Relaxed surfaces of Ni3Pt13Cu2 (P31m)

Miller indices refer to the conventional cell with roughly a = 4.7 Å, c = 13.2 Å. A slab's termination, or an adsorbate's site, needn't be the most stable one. Unless it was free, the lattice is the bulk crystal's, which may come from another functional.

A (0001) slab (2 Cu, 3 Ni and 13 Pt atoms, net moment 5 μB), relaxed in r2SCAN with the first 9 atoms held:
18
Lattice="4.7351 0 0 -2.3676 4.1007 0 0 0 25.1361" pbc="T T F"
Pt 3.154 0 5.859
Pt 0.79 1.369 5.859
Pt -1.577 2.732 5.859
Pt 0 0 8.261
Pt 2.368 1.367 8.263
Pt 0 2.734 8.263
Ni 1.588 0 10.29
Ni -0.794 1.375 10.29
Ni 1.574 2.726 10.29
Pt 3.16 0 12.366
Pt 0.788 1.365 12.366
Pt -1.58 2.736 12.366
Pt 0 0 14.593
Cu 2.368 1.367 14.581
Cu 0 2.734 14.581
Pt 1.6 0 16.772
Pt -0.8 1.386 16.772
Pt 1.568 2.715 16.772

A (0001) slab with O added as an adsorbate (6 Cu, 9 Ni, 1 O and 39 Pt atoms, net moment 15.3 μB), relaxed in r2SCAN with the first 27 atoms held:
55
Lattice="0 8.2015 0 -7.1027 4.1007 0 0 0 25.1361" pbc="T T F"
Pt -0.8 1.385 5.865
Pt -3.167 2.716 5.865
Pt -5.503 4.101 5.865
Pt -0.768 4.101 5.865
Pt -3.167 5.486 5.865
Pt -5.535 6.816 5.865
Pt -0.8 6.816 5.865
Pt -3.136 8.201 5.865
Pt -5.535 9.587 5.865
Pt 0 0 8.046
Pt -2.368 4.101 8.046
Pt -4.735 8.201 8.046
Cu -2.368 1.367 8.055
Cu -4.735 2.734 8.055
Cu 0 2.734 8.055
Cu -4.735 5.468 8.055
Cu 0 5.468 8.055
Cu -2.368 6.835 8.055
Pt -1.578 2.734 10.274
Pt -3.946 4.101 10.274
Pt -6.313 5.468 10.274
Pt -1.578 5.468 10.274
Pt -3.946 6.834 10.274
Pt -6.314 8.201 10.274
Pt -1.579 8.201 10.274
Pt -3.946 9.569 10.274
Pt -6.313 10.935 10.274
Ni -0.797 1.38 12.347
Ni -5.53 9.579 12.348
Ni -3.176 2.725 12.355
Ni -5.504 4.09 12.355
Ni -0.772 4.113 12.355
Ni -3.163 5.479 12.354
Ni -5.523 6.835 12.354
Ni -0.791 6.811 12.355
Ni -3.157 8.2 12.354
Pt 0 0 14.367
Pt -2.369 1.368 14.369
Pt -4.734 2.739 14.417
Pt 0 2.735 14.37
Pt -2.37 4.105 14.38
Pt -4.733 5.468 14.378
Pt -0.005 5.469 14.416
Pt -2.369 6.833 14.379
Pt -4.733 8.198 14.418
Pt -1.565 2.71 16.768
Pt -6.342 5.47 16.768
Pt -6.319 8.199 16.795
Pt -1.567 8.227 16.768
Pt -3.942 9.572 16.795
Pt -6.316 10.939 16.796
Pt -3.998 4.016 16.873
Pt -1.479 5.47 16.873
Pt -3.996 6.921 16.864
O -3.159 5.471 17.965

A (0001) slab with OH added as an adsorbate (6 Cu, 1 H, 9 Ni, 1 O and 39 Pt atoms, net moment 15.3 μB), relaxed in r2SCAN with the first 27 atoms held:
56
Lattice="0 8.2015 0 -7.1027 4.1007 0 0 0 25.1361" pbc="T T F"
Pt -0.8 1.385 5.865
Pt -3.167 2.716 5.865
Pt -5.503 4.101 5.865
Pt -0.768 4.101 5.865
Pt -3.167 5.486 5.865
Pt -5.535 6.816 5.865
Pt -0.8 6.816 5.865
Pt -3.136 8.201 5.865
Pt -5.535 9.587 5.865
Pt 0 0 8.046
Pt -2.368 4.101 8.046
Pt -4.735 8.201 8.046
Cu -2.368 1.367 8.055
Cu -4.735 2.734 8.055
Cu 0 2.734 8.055
Cu -4.735 5.468 8.055
Cu 0 5.468 8.055
Cu -2.368 6.835 8.055
Pt -1.578 2.734 10.274
Pt -3.946 4.101 10.274
Pt -6.313 5.468 10.274
Pt -1.578 5.468 10.274
Pt -3.946 6.834 10.274
Pt -6.314 8.201 10.274
Pt -1.579 8.201 10.274
Pt -3.946 9.569 10.274
Pt -6.313 10.935 10.274
Ni -3.164 2.72 12.344
Ni -5.526 4.101 12.347
Ni -3.161 5.486 12.346
Ni -5.534 6.824 12.35
Ni -0.799 1.364 12.369
Ni -0.771 4.101 12.351
Ni -0.801 6.837 12.371
Ni -3.131 8.199 12.368
Ni -5.534 9.578 12.351
Pt -2.37 1.371 14.411
Pt -4.736 2.734 14.364
Pt -2.366 4.101 14.363
Pt -4.734 5.467 14.365
Pt -7.101 6.834 14.379
Pt -2.367 6.835 14.425
Pt -4.733 8.2 14.377
Pt -0.007 8.201 14.437
Pt -7.102 9.568 14.379
Pt -1.563 2.741 16.771
Pt -3.934 4.091 16.774
Pt -1.562 5.438 16.767
Pt -6.279 5.473 16.771
Pt -3.949 6.812 16.768
Pt -6.301 8.193 16.782
Pt -3.944 9.571 16.768
Pt -6.278 10.91 16.768
Pt -1.558 8.191 16.874
O -1.598 8.14 18.823
H -1.846 9.029 19.116

A (0001) slab with OH added as an adsorbate (6 Cu, 1 H, 9 Ni, 1 O and 39 Pt atoms, net moment 15 μB), relaxed in r2SCAN with the first 27 atoms held:
56
Lattice="0 8.2015 0 -7.1027 4.1007 0 0 0 25.1361" pbc="T T F"
Pt -0.8 1.385 5.865
Pt -3.167 2.716 5.865
Pt -5.503 4.101 5.865
Pt -0.768 4.101 5.865
Pt -3.167 5.486 5.865
Pt -5.535 6.816 5.865
Pt -0.8 6.816 5.865
Pt -3.136 8.201 5.865
Pt -5.535 9.587 5.865
Pt 0 0 8.046
Pt -2.368 4.101 8.046
Pt -4.735 8.201 8.046
Cu -2.368 1.367 8.055
Cu -4.735 2.734 8.055
Cu 0 2.734 8.055
Cu -4.735 5.468 8.055
Cu 0 5.468 8.055
Cu -2.368 6.835 8.055
Pt -1.578 2.734 10.274
Pt -3.946 4.101 10.274
Pt -6.313 5.468 10.274
Pt -1.578 5.468 10.274
Pt -3.946 6.834 10.274
Pt -6.314 8.201 10.274
Pt -1.579 8.201 10.274
Pt -3.946 9.569 10.274
Pt -6.313 10.935 10.274
Ni -3.167 2.721 12.341
Ni -0.773 4.103 12.341
Ni -5.53 9.579 12.347
Ni -0.795 1.377 12.351
Ni -5.496 4.127 12.363
Ni -3.177 5.503 12.357
Ni -5.515 6.804 12.365
Ni -0.827 6.823 12.363
Ni -3.135 8.179 12.365
Pt -2.373 4.111 14.342
Pt -2.368 1.37 14.373
Pt -4.731 2.732 14.365
Pt -0.003 2.735 14.373
Pt -0.001 5.463 14.365
Pt -4.737 8.204 14.379
Pt -7.102 12.301 14.373
Pt -4.754 5.474 14.476
Pt -2.363 6.854 14.476
Pt -1.571 2.72 16.706
Pt -6.248 10.821 16.723
Pt -3.893 4.021 16.791
Pt -1.536 5.382 16.791
Pt -3.912 6.776 16.813
Pt -6.276 8.139 16.79
Pt -3.91 9.505 16.79
Pt -6.23 5.394 16.86
Pt -1.556 8.093 16.86
O -0.367 0.635 18.444
H -0.819 1.418 18.8

A (0001) slab with OH added as an adsorbate (6 Cu, 1 H, 9 Ni, 1 O and 39 Pt atoms, net moment 14.9 μB), relaxed in r2SCAN with the first 27 atoms held:
56
Lattice="0 8.2015 0 -7.1027 4.1007 0 0 0 25.1361" pbc="T T F"
Pt -1.577 2.732 5.859
Pt -3.948 4.101 5.859
Pt -6.312 5.47 5.859
Pt -1.577 5.47 5.859
Pt -3.945 6.833 5.859
Pt -6.316 8.201 5.859
Pt -1.581 8.201 5.859
Pt -3.945 9.57 5.859
Pt -6.312 10.933 5.859
Pt 0 0 8.261
Pt -2.368 1.367 8.263
Pt -4.735 2.734 8.263
Pt 0 2.734 8.263
Pt -2.368 4.101 8.261
Pt -4.735 5.468 8.263
Pt 0 5.468 8.263
Pt -2.368 6.835 8.263
Pt -4.735 8.201 8.261
Ni -0.794 1.375 10.29
Ni -3.161 2.726 10.29
Ni -5.515 4.101 10.29
Ni -0.78 4.101 10.29
Ni -3.161 5.476 10.29
Ni -5.529 6.826 10.29
Ni -0.794 6.826 10.29
Ni -3.147 8.201 10.29
Ni -5.529 9.576 10.29
Pt -1.579 2.731 12.368
Pt -3.945 4.098 12.369
Pt -6.312 5.462 12.371
Pt -1.581 5.466 12.367
Pt -3.949 6.838 12.379
Pt -6.311 8.199 12.372
Pt -1.575 8.202 12.375
Pt -3.948 9.569 12.389
Pt -6.31 10.933 12.367
Cu -4.738 2.772 14.626
Pt -7.062 4.086 14.606
Pt -2.363 4.096 14.584
Cu -4.742 5.457 14.609
Cu -0.009 5.474 14.583
Cu -7.1 6.836 14.59
Cu -2.368 6.854 14.576
Pt -4.787 8.154 14.636
Cu -2.387 9.568 14.569
Pt -0.838 1.426 16.718
Pt -3.111 5.513 16.737
Pt -3.152 2.761 16.787
Pt -0.767 4.139 16.773
Pt -0.799 6.857 16.783
Pt -3.121 8.249 16.764
Pt -5.526 9.638 16.755
Pt -5.526 4.124 16.883
Pt -5.478 6.895 16.859
O -5.488 5.575 18.52
H -6.382 5.555 18.892
